Relaxed structures from a DFT study of SiH3(NMe2) adsorbed on bare CoSi2(111), ending in a Si-Co-Si trilayer

They can include metastable forms and reference structures, such as a clean host or a free molecule. Learned potentials proposed many of the starting structures, and made any amorphous part.

A slab (C2Co27H9NSi55), relaxed in r2SCAN+rVV10 with the first 27 atoms held:
94
Lattice="11.2586 0 0 -5.6293 9.7502 0 0 0 29" pbc="T T F"
Si 0 0 5
Si 3.753 0 5
Si 7.506 0 5
Si -1.876 3.25 5
Si 1.876 3.25 5
Si 5.629 3.25 5
Si -3.753 6.5 5
Si 0 6.5 5
Si 3.753 6.5 5
Co 0 2.167 5.766
Co 3.753 2.167 5.766
Co 7.506 2.167 5.766
Co -1.876 5.417 5.766
Co 1.876 5.417 5.766
Co 5.629 5.417 5.766
Co -3.753 8.667 5.766
Co 0 8.667 5.766
Co 3.753 8.667 5.766
Si 1.876 1.083 6.532
Si 5.629 1.083 6.532
Si 9.382 1.083 6.532
Si 0 4.333 6.532
Si 3.753 4.333 6.532
Si 7.506 4.333 6.532
Si -1.876 7.583 6.532
Si 1.876 7.583 6.532
Si 5.629 7.583 6.532
Si 0.005 2.155 8.042
Si 3.757 2.154 8.045
Si 7.512 2.162 8.041
Si -1.876 5.418 8.043
Si 5.64 5.42 8.044
Si -3.751 8.665 8.033
Si -0.001 8.664 8.041
Si 3.764 8.669 8.041
Si 1.881 5.415 8.052
Co 1.881 1.072 8.838
Co 5.636 1.074 8.843
Co 9.388 1.08 8.847
Co 0.005 4.328 8.847
Co 3.759 4.33 8.847
Co 7.513 4.331 8.841
Co -1.881 7.585 8.835
Co 1.884 7.584 8.846
Co 5.638 7.586 8.837
Si 7.513 0.001 9.636
Si 1.881 3.241 9.602
Si 5.64 3.242 9.615
Si 9.384 3.244 9.632
Si -3.75 6.5 9.632
Si 0.001 6.499 9.587
Si 3.76 6.5 9.603
Si -5.623 9.746 9.64
Si -1.874 9.746 9.637
Si 1.885 1.07 11.127
Si 5.644 1.07 11.134
Si 9.393 1.077 11.138
Si 7.517 4.325 11.131
Si -1.878 7.585 11.123
Si 5.639 7.58 11.127
Si 0.012 4.323 11.158
Si 3.769 4.323 11.157
Si 1.888 7.581 11.155
Co -1.866 3.244 11.929
Co 5.647 3.239 11.903
Co 1.889 3.252 11.894
Co -3.751 6.505 11.929
Co 0.011 6.494 11.867
Co 3.749 6.484 11.894
Co -5.612 9.741 11.939
Co -1.876 9.739 11.936
Co 1.887 9.744 11.934
Si 3.764 2.154 12.531
Si -1.885 5.419 12.523
Si 5.637 5.415 12.549
Si 3.77 8.665 12.549
Si 0.01 2.156 12.56
Si 7.513 2.163 12.588
Si -3.748 8.662 12.601
Si -0.002 8.66 12.555
Si 1.871 5.407 12.667
H 0.025 4.229 14.694
N 1.79 5.415 14.679
H 1.631 7.528 14.694
H 4.2 4.227 14.794
H -0.237 5.973 14.91
H 3.265 6.91 15.007
C 0.407 5.133 15.168
C 2.206 6.752 15.204
H 2.196 2.844 15.336
Si 2.871 4.149 15.425
H 0.425 5.004 16.255
H 2.01 6.795 16.277
H 2.944 4.579 16.846

A slab (C2Co27H9NSi55), relaxed in r2SCAN+rVV10 with the first 27 atoms held:
94
Lattice="11.2586 0 0 -5.6293 9.7502 0 0 0 29" pbc="T T F"
Si 0 0 5
Si 3.753 0 5
Si 7.506 0 5
Si -1.876 3.25 5
Si 1.876 3.25 5
Si 5.629 3.25 5
Si -3.753 6.5 5
Si 0 6.5 5
Si 3.753 6.5 5
Co 0 2.167 5.766
Co 3.753 2.167 5.766
Co 7.506 2.167 5.766
Co -1.876 5.417 5.766
Co 1.876 5.417 5.766
Co 5.629 5.417 5.766
Co -3.753 8.667 5.766
Co 0 8.667 5.766
Co 3.753 8.667 5.766
Si 1.876 1.083 6.532
Si 5.629 1.083 6.532
Si 9.382 1.083 6.532
Si 0 4.333 6.532
Si 3.753 4.333 6.532
Si 7.506 4.333 6.532
Si -1.876 7.583 6.532
Si 1.876 7.583 6.532
Si 5.629 7.583 6.532
Si 0.002 2.159 8.043
Si 3.759 2.166 8.041
Si 7.514 2.159 8.041
Si 1.888 5.419 8.043
Si 5.626 5.417 8.042
Si -3.756 8.666 8.044
Si 0.013 8.669 8.045
Si 3.758 8.662 8.034
Si -1.872 5.414 8.052
Co 1.88 1.082 8.841
Co 5.64 1.084 8.844
Co 9.387 1.07 8.835
Co 0.007 4.331 8.848
Co 3.757 4.331 8.847
Co 7.507 4.33 8.846
Co -1.871 7.582 8.847
Co 1.889 7.584 8.838
Co 5.628 7.581 8.837
Si 3.759 0.004 9.615
Si -1.872 3.243 9.59
Si 1.886 3.245 9.632
Si 5.63 3.247 9.635
Si -3.751 6.498 9.602
Si 0.01 6.5 9.603
Si 3.758 6.498 9.64
Si -5.625 9.744 9.632
Si 1.884 9.745 9.638
Si 1.888 1.079 11.131
Si 5.644 1.085 11.133
Si 9.391 1.065 11.124
Si 3.762 4.328 11.138
Si 1.893 7.58 11.128
Si 5.638 7.576 11.126
Si 0.013 4.331 11.158
Si 7.513 4.327 11.154
Si -1.865 7.584 11.157
Co 3.762 0.005 11.903
Co -1.868 3.248 11.871
Co 1.885 3.247 11.929
Co 5.638 3.247 11.933
Co -3.728 6.489 11.894
Co 0.001 6.495 11.895
Co 3.76 6.505 11.938
Co 1.894 9.741 11.938
Co 5.633 9.734 11.929
Si 0.008 2.147 12.523
Si 5.629 5.421 12.548
Si -3.749 8.663 12.549
Si 0.012 8.672 12.532
Si 3.758 2.164 12.588
Si 7.518 2.158 12.556
Si 1.886 5.42 12.561
Si 3.76 8.663 12.601
Si -1.857 5.407 12.671
H 7.681 4.147 14.706
H 0.082 4.388 14.698
N -1.822 5.334 14.684
H -1.985 8.015 14.802
H -1.303 3.296 14.918
H 7.407 5.873 15.014
C -0.892 4.272 15.174
C 8.07 5.033 15.212
H 0.211 6.958 15.341
Si -1.258 6.899 15.43
H -0.787 4.354 16.261
H 8.133 4.846 16.286
H -1.666 6.748 16.851

A slab (C2Co27H9NSi55), relaxed in r2SCAN+rVV10 with the first 27 atoms held:
94
Lattice="11.2586 0 0 -5.6293 9.7502 0 0 0 29" pbc="T T F"
Si 0 0 5
Si 3.753 0 5
Si 7.506 0 5
Si -1.876 3.25 5
Si 1.876 3.25 5
Si 5.629 3.25 5
Si -3.753 6.5 5
Si 0 6.5 5
Si 3.753 6.5 5
Co 0 2.167 5.766
Co 3.753 2.167 5.766
Co 7.506 2.167 5.766
Co -1.876 5.417 5.766
Co 1.876 5.417 5.766
Co 5.629 5.417 5.766
Co -3.753 8.667 5.766
Co 0 8.667 5.766
Co 3.753 8.667 5.766
Si 1.876 1.083 6.532
Si 5.629 1.083 6.532
Si 9.382 1.083 6.532
Si 0 4.333 6.532
Si 3.753 4.333 6.532
Si 7.506 4.333 6.532
Si -1.876 7.583 6.532
Si 1.876 7.583 6.532
Si 5.629 7.583 6.532
Si 0.005 2.158 8.033
Si 3.748 2.169 8.04
Si 7.518 2.169 8.041
Si -1.876 5.402 8.044
Si 1.884 5.401 8.044
Si 5.634 5.413 8.04
Si -3.762 8.671 8.041
Si 0.002 8.67 8.05
Si 3.769 8.67 8.043
Co 1.871 1.085 8.839
Co 5.632 1.091 8.841
Co 9.398 1.085 8.838
Co 0.005 4.312 8.838
Co -1.881 7.581 8.841
Co 1.887 7.58 8.842
Co 3.759 4.33 8.852
Co 7.509 4.329 8.852
Co 5.633 7.579 8.85
Si 3.752 0.003 9.596
Si 7.514 0.004 9.585
Si 1.884 3.243 9.645
Si 9.384 3.244 9.644
Si 5.633 3.255 9.647
Si 0.003 6.489 9.553
Si 3.766 6.492 9.642
Si 7.501 6.492 9.641
Si -5.624 9.746 9.647
Si 1.874 1.081 11.131
Si 5.636 1.103 11.138
Si 9.405 1.083 11.131
Si 0.009 4.295 11.13
Si 3.764 4.324 11.145
Si 7.512 4.324 11.145
Si -1.89 7.571 11.143
Si 1.904 7.571 11.146
Si 5.637 7.578 11.145
Co 0.004 6.48 11.819
Co 7.517 -0.001 11.863
Co -1.867 3.238 11.946
Co 1.883 3.237 11.946
Co -3.75 6.495 11.944
Co 3.761 6.495 11.946
Co -5.622 9.747 11.947
Co -1.87 9.746 11.879
Co 5.636 3.247 11.955
Si -1.867 5.411 12.544
Si 1.875 5.411 12.543
Si 0.007 8.659 12.473
Si 0.005 2.16 12.616
Si 3.756 2.153 12.585
Si 7.512 2.155 12.577
Si 5.632 5.413 12.605
Si -3.745 8.669 12.58
Si 3.753 8.669 12.577
H 0.136 8.502 14.216
H 0.461 4.654 15.095
H -1.805 7.667 15.401
H -1.131 5.208 15.639
H 2.471 6.125 15.641
Si -0.366 7.922 15.602
C -0.072 5.18 15.897
N 0.445 6.525 16.092
C 1.857 6.559 16.439
H -0.023 9.071 16.471
H 2.188 7.586 16.602
H 0.046 4.604 16.822
H 2.032 5.989 17.357

A slab (C2Co27H9NSi55), relaxed in r2SCAN+rVV10 with the first 27 atoms held:
94
Lattice="11.2586 0 0 -5.6293 9.7502 0 0 0 29" pbc="T T F"
Si 0 0 5
Si 3.753 0 5
Si 7.506 0 5
Si -1.876 3.25 5
Si 1.876 3.25 5
Si 5.629 3.25 5
Si -3.753 6.5 5
Si 0 6.5 5
Si 3.753 6.5 5
Co 0 2.167 5.766
Co 3.753 2.167 5.766
Co 7.506 2.167 5.766
Co -1.876 5.417 5.766
Co 1.876 5.417 5.766
Co 5.629 5.417 5.766
Co -3.753 8.667 5.766
Co 0 8.667 5.766
Co 3.753 8.667 5.766
Si 1.876 1.083 6.532
Si 5.629 1.083 6.532
Si 9.382 1.083 6.532
Si 0 4.333 6.532
Si 3.753 4.333 6.532
Si 7.506 4.333 6.532
Si -1.876 7.583 6.532
Si 1.876 7.583 6.532
Si 5.629 7.583 6.532
Si 0.006 2.153 8.034
Si 3.743 2.16 8.04
Si 7.516 2.166 8.049
Si -1.88 5.413 8.044
Si 1.885 5.422 8.034
Si 5.625 5.428 8.039
Si -3.758 8.67 8.027
Si -0.007 8.663 8.045
Si 3.781 8.662 8.037
Co 5.629 1.079 8.832
Co 9.403 1.07 8.848
Co 0.005 4.327 8.835
Co 3.744 4.335 8.836
Co 1.895 7.59 8.826
Co 1.869 1.074 8.854
Co 7.504 4.346 8.858
Co -1.894 7.574 8.857
Co 5.651 7.587 8.869
Si 0.007 6.5 9.546
Si 7.514 0.005 9.621
Si -1.871 3.246 9.594
Si 1.884 3.24 9.634
Si 5.623 3.249 9.612
Si 3.766 6.5 9.636
Si -1.878 9.748 9.636
Si -3.749 6.496 9.688
Si -5.622 9.745 9.682
Si 1.885 1.081 11.134
Si 5.626 1.083 11.119
Si 9.415 1.073 11.141
Si 0.026 4.324 11.13
Si 3.733 4.325 11.117
Si 1.91 7.597 11.11
Si 7.501 4.349 11.158
Si -1.873 7.551 11.152
Si 5.651 7.581 11.153
Co 0.033 6.503 11.813
Co 7.526 0.014 11.918
Co 1.879 3.233 11.947
Co 5.618 3.249 11.898
Co -1.876 3.267 11.878
Co 3.77 6.512 11.941
Co -1.882 9.732 11.937
Co 7.505 6.494 12.118
Co -5.623 9.739 12.066
Si 7.493 2.177 12.537
Si 5.574 5.378 12.546
Si 0.027 8.684 12.498
Si -0.011 2.205 12.559
Si 3.769 2.155 12.592
Si -1.777 5.412 12.636
Si 1.891 5.417 12.558
Si -3.712 8.681 12.575
Si 3.708 8.655 12.593
H -4.966 9.404 13.486
Si 7.546 6.084 14.33
N -1.905 5.593 14.563
H -1.387 7.647 14.649
H 9.045 3.534 14.935
H 6.906 4.879 14.937
H -0.071 6.53 15.064
C -1.142 6.716 15.16
H -0.585 4.127 15.311
H -3.9 7.16 15.347
C -1.651 4.365 15.352
H -1.42 6.807 16.212
H -1.952 4.536 16.388

A slab (C2Co27H9NSi55), relaxed in rev-vdW-DF2 with the first 27 atoms held:
94
Lattice="11.3464 0 0 -5.6732 9.8263 0 0 0 29.2262" pbc="T T F"
Si 0 0 5.039
Si 3.782 0 5.039
Si 7.564 0 5.039
Si -1.891 3.275 5.039
Si 1.891 3.275 5.039
Si 5.673 3.275 5.039
Si -3.782 6.551 5.039
Si 0 6.551 5.039
Si 3.782 6.551 5.039
Co 0 2.184 5.811
Co 3.782 2.184 5.811
Co 7.565 2.184 5.811
Co -1.891 5.459 5.811
Co 1.891 5.459 5.811
Co 5.673 5.459 5.811
Co -3.782 8.735 5.811
Co 0 8.735 5.811
Co 3.782 8.735 5.811
Si 1.891 1.091 6.583
Si 5.673 1.091 6.583
Si 9.455 1.091 6.583
Si 0 4.367 6.583
Si 3.782 4.367 6.583
Si 7.564 4.367 6.583
Si -1.891 7.642 6.583
Si 1.891 7.642 6.583
Si 5.673 7.642 6.583
Si 0.005 2.172 8.104
Si 3.786 2.171 8.107
Si 7.57 2.179 8.103
Si -1.891 5.462 8.105
Si 1.896 5.458 8.116
Si 5.684 5.463 8.106
Si -3.782 8.733 8.095
Si -0.003 8.732 8.102
Si 3.794 8.738 8.103
Co 1.895 1.08 8.911
Co 5.679 1.082 8.916
Co 9.462 1.089 8.92
Co 0.004 4.361 8.916
Co 3.789 4.363 8.916
Co 7.572 4.366 8.913
Co -1.897 7.646 8.907
Co 1.898 7.645 8.915
Co 5.682 7.646 8.91
Si 7.572 0.002 9.724
Si 1.896 3.268 9.689
Si 5.685 3.267 9.705
Si 9.456 3.27 9.72
Si -3.78 6.551 9.721
Si 0.001 6.551 9.673
Si 3.789 6.551 9.691
Si -5.667 9.822 9.73
Si -1.889 9.823 9.726
Si 1.898 1.083 11.223
Si 5.687 1.08 11.227
Si 9.466 1.087 11.232
Si 0.008 4.356 11.245
Si 3.802 4.356 11.243
Si 7.574 4.361 11.224
Si -1.892 7.644 11.217
Si 1.901 7.645 11.241
Si 5.677 7.639 11.222
Co -1.883 3.269 12.034
Co 1.904 3.284 11.999
Co 5.692 3.265 12.01
Co 0.013 6.544 11.971
Co 3.771 6.532 12.001
Co -3.783 6.558 12.034
Co -5.656 9.819 12.046
Co -1.892 9.816 12.042
Co 1.901 9.823 12.04
Si 0.01 2.177 12.698
Si 3.794 2.173 12.669
Si 7.57 2.182 12.732
Si -1.901 5.463 12.659
Si 5.678 5.457 12.688
Si -3.778 8.731 12.736
Si -0.002 8.729 12.692
Si 3.797 8.732 12.687
Si 1.881 5.45 12.794
N 1.79 5.46 14.845
H 0.045 4.23 14.857
H 4.225 4.298 14.891
H 1.58 7.577 14.853
H -0.26 5.984 15.037
H 3.247 6.993 15.123
C 0.405 5.158 15.322
C 2.19 6.809 15.354
H 2.24 2.879 15.476
Si 2.909 4.197 15.565
H 0.406 5.049 16.42
H 2.025 6.86 16.441
H 3.013 4.619 16.996

A slab (C2Co27H9NSi55), relaxed in vdW-DF2 with the first 27 atoms held:
94
Lattice="11.6053 0 0 -5.8027 10.0505 0 0 0 29.8932" pbc="T T F"
Si 0 0 5.154
Si 3.869 0 5.154
Si 7.737 0 5.154
Si -1.934 3.35 5.154
Si 1.934 3.35 5.154
Si 5.802 3.35 5.154
Si -3.869 6.7 5.154
Si 0 6.7 5.154
Si 3.869 6.7 5.154
Co 0 2.234 5.944
Co 3.869 2.234 5.944
Co 7.737 2.234 5.944
Co -1.934 5.584 5.944
Co 1.934 5.584 5.944
Co 5.802 5.584 5.944
Co -3.869 8.934 5.944
Co 0 8.934 5.944
Co 3.869 8.934 5.944
Si 1.934 1.116 6.733
Si 5.802 1.116 6.733
Si 9.671 1.116 6.733
Si 0 4.466 6.733
Si 3.869 4.466 6.733
Si 7.737 4.466 6.733
Si -1.934 7.817 6.733
Si 1.934 7.817 6.733
Si 5.802 7.817 6.733
Si 0.006 2.228 8.281
Si 3.873 2.228 8.282
Si 7.743 2.23 8.283
Si -1.93 5.582 8.28
Si 1.938 5.581 8.287
Si 5.81 5.583 8.282
Si -3.861 8.929 8.28
Si 0.004 8.931 8.28
Si 3.876 8.931 8.281
Co 1.939 1.111 9.124
Co 5.807 1.113 9.125
Co 9.678 1.113 9.128
Co 0.003 4.463 9.122
Co 3.873 4.464 9.121
Co 7.742 4.465 9.125
Co -1.928 7.813 9.125
Co 1.939 7.816 9.122
Co 5.81 7.816 9.124
Si -1.93 3.347 9.966
Si 1.939 3.348 9.957
Si 5.809 3.347 9.961
Si -3.863 6.699 9.968
Si 0.008 6.696 9.965
Si 3.872 6.698 9.957
Si -5.796 10.047 9.971
Si -1.93 10.046 9.968
Si 1.939 10.049 9.965
Si 1.944 1.111 11.5
Si 5.815 1.11 11.5
Si 9.684 1.11 11.504
Si 0.007 4.457 11.499
Si 3.884 4.458 11.499
Si 7.749 4.46 11.5
Si -1.917 7.807 11.5
Si 1.947 7.817 11.499
Si 5.813 7.812 11.499
Co -1.927 3.343 12.321
Co 5.814 3.344 12.317
Co 1.944 3.353 12.314
Co -3.858 6.699 12.324
Co 0.023 6.687 12.325
Co 3.871 6.691 12.314
Co -5.791 10.044 12.328
Co -1.927 10.042 12.323
Co 1.944 10.048 12.321
Si 0.008 2.233 13.048
Si 3.874 2.229 13.035
Si -1.929 5.584 13.04
Si 5.809 5.582 13.037
Si 0.003 8.929 13.042
Si 3.874 8.928 13.046
Si 7.74 2.232 13.058
Si 1.945 5.577 13.09
Si -3.864 8.931 13.057
H -0.24 5.535 15.674
H 1.074 7.585 15.657
H 0.545 3.97 15.938
N 1.863 5.635 15.927
H 2.823 7.529 15.93
H 4.487 5.401 16.012
H 3.16 3.344 16.06
C 0.545 5.02 16.235
C 1.867 7.091 16.225
Si 3.273 4.739 16.529
H 0.304 5.088 17.305
H 1.699 7.288 17.293
H 3.301 4.755 18.017

A slab (C2Co27H9NSi55), relaxed in rev-vdW-DF2 with the first 27 atoms held:
94
Lattice="11.3464 0 0 -5.6732 9.8263 0 0 0 29.2262" pbc="T T F"
Si 0 0 5.039
Si 3.782 0 5.039
Si 7.564 0 5.039
Si -1.891 3.275 5.039
Si 1.891 3.275 5.039
Si 5.673 3.275 5.039
Si -3.782 6.551 5.039
Si 0 6.551 5.039
Si 3.782 6.551 5.039
Co 0 2.184 5.811
Co 3.782 2.184 5.811
Co 7.565 2.184 5.811
Co -1.891 5.459 5.811
Co 1.891 5.459 5.811
Co 5.673 5.459 5.811
Co -3.782 8.735 5.811
Co 0 8.735 5.811
Co 3.782 8.735 5.811
Si 1.891 1.091 6.583
Si 5.673 1.091 6.583
Si 9.455 1.091 6.583
Si 0 4.367 6.583
Si 3.782 4.367 6.583
Si 7.564 4.367 6.583
Si -1.891 7.642 6.583
Si 1.891 7.642 6.583
Si 5.673 7.642 6.583
Si 0.006 2.169 8.095
Si 3.772 2.177 8.103
Si 7.574 2.183 8.112
Si -1.895 5.455 8.108
Si 1.899 5.466 8.095
Si 5.668 5.471 8.101
Si -3.787 8.737 8.088
Si -0.008 8.73 8.107
Si 3.813 8.73 8.098
Co 1.883 1.081 8.927
Co 5.672 1.087 8.905
Co 9.477 1.077 8.92
Co 0.006 4.359 8.902
Co 3.773 4.37 8.907
Co 7.561 4.38 8.93
Co -1.911 7.632 8.929
Co 5.697 7.646 8.947
Co 1.911 7.653 8.895
Si 0.01 6.55 9.63
Si 7.574 0.006 9.708
Si -1.886 3.272 9.68
Si 1.898 3.264 9.716
Si 5.666 3.274 9.699
Si 3.794 6.553 9.721
Si -1.892 9.823 9.721
Si -3.778 6.545 9.778
Si -5.666 9.821 9.771
Si 1.896 1.089 11.228
Si 5.668 1.092 11.212
Si 9.49 1.087 11.234
Si 0.03 4.358 11.213
Si 3.757 4.359 11.207
Si 7.556 4.385 11.25
Si -1.888 7.606 11.242
Si 1.922 7.659 11.199
Si 5.699 7.641 11.254
Co 0.034 6.554 11.915
Co 7.584 0.02 12.022
Co -1.892 3.302 11.982
Co 1.894 3.257 12.048
Co 5.659 3.274 12.002
Co 3.796 6.567 12.042
Co -1.899 9.806 12.038
Co 7.567 6.54 12.239
Co 5.675 9.818 12.175
Si 0.029 8.752 12.629
Si -0.016 2.229 12.693
Si 3.797 2.172 12.725
Si 7.553 2.198 12.673
Si 5.608 5.418 12.671
Si 1.903 5.459 12.691
Si -3.739 8.747 12.702
Si 3.732 8.725 12.723
Si -1.782 5.455 12.758
H -5.005 9.475 13.607
Si 7.603 6.115 14.464
N -1.916 5.644 14.709
H -1.402 7.711 14.77
H 9.139 3.572 15.07
H 6.98 4.885 15.064
H -0.075 6.594 15.206
C -1.156 6.778 15.296
H -0.573 4.183 15.457
C -1.65 4.414 15.495
H -3.954 7.191 15.49
H -1.436 6.885 16.356
H -1.957 4.575 16.541

A slab (C2Co27H9NSi55), relaxed in vdW-DF2 with the first 27 atoms held:
94
Lattice="11.6053 0 0 -5.8027 10.0505 0 0 0 29.8932" pbc="T T F"
Si 0 0 5.154
Si 3.869 0 5.154
Si 7.737 0 5.154
Si -1.934 3.35 5.154
Si 1.934 3.35 5.154
Si 5.802 3.35 5.154
Si -3.869 6.7 5.154
Si 0 6.7 5.154
Si 3.869 6.7 5.154
Co 0 2.234 5.944
Co 3.869 2.234 5.944
Co 7.737 2.234 5.944
Co -1.934 5.584 5.944
Co 1.934 5.584 5.944
Co 5.802 5.584 5.944
Co -3.869 8.934 5.944
Co 0 8.934 5.944
Co 3.869 8.934 5.944
Si 1.934 1.116 6.733
Si 5.802 1.116 6.733
Si 9.671 1.116 6.733
Si 0 4.466 6.733
Si 3.869 4.466 6.733
Si 7.737 4.466 6.733
Si -1.934 7.817 6.733
Si 1.934 7.817 6.733
Si 5.802 7.817 6.733
Si 0.005 2.218 8.273
Si 3.857 2.227 8.283
Si 7.748 2.238 8.295
Si -1.933 5.573 8.287
Si 1.941 5.592 8.275
Si 5.797 5.596 8.278
Si -3.868 8.936 8.263
Si -0.011 8.924 8.29
Si 3.909 8.925 8.281
Co 1.924 1.104 9.133
Co 5.802 1.113 9.113
Co 9.691 1.103 9.125
Co 0.008 4.457 9.105
Co 3.86 4.47 9.113
Co 7.731 4.484 9.141
Co -1.957 7.799 9.136
Co 1.955 7.828 9.1
Co 5.841 7.816 9.169
Si 7.747 0.005 9.942
Si -1.928 3.347 9.915
Si 1.945 3.338 9.947
Si 5.795 3.347 9.94
Si 0.011 6.697 9.866
Si -1.934 10.046 9.949
Si 3.879 6.704 9.953
Si -5.8 10.048 10.015
Si -3.856 6.689 10.05
Si 1.941 1.109 11.489
Si 5.793 1.112 11.483
Si 9.715 1.113 11.5
Si 0.047 4.448 11.474
Si 3.843 4.459 11.47
Si 7.723 4.486 11.52
Si -1.917 7.766 11.505
Si 1.967 7.831 11.467
Si 5.856 7.808 11.535
Co 0.038 6.691 12.204
Co 7.759 0.022 12.299
Co 1.947 3.319 12.322
Co 5.788 3.349 12.294
Co -1.933 3.386 12.266
Co 3.895 6.718 12.318
Co -1.948 10.016 12.311
Co 5.8 10.047 12.464
Co -3.843 6.678 12.612
Si 0.034 8.955 12.949
Si 3.889 2.211 13.044
Si 7.725 2.246 12.989
Si -0.02 2.293 13.012
Si 5.738 5.541 12.988
Si 1.958 5.577 13.008
Si -3.825 8.945 13.015
Si 3.801 8.922 13.041
Si -1.803 5.569 13.103
H -5.044 9.661 13.898
Si 7.849 6.285 14.891
N -1.929 5.734 15.12
H -1.259 7.764 15.243
H 9.274 3.664 15.467
H 7.173 5.12 15.526
H -0.027 6.557 15.651
C -1.083 6.814 15.743
H -0.67 4.167 15.837
C -1.723 4.457 15.891
H -3.896 7.391 15.882
H -1.353 6.912 16.798
H -2.006 4.616 16.935
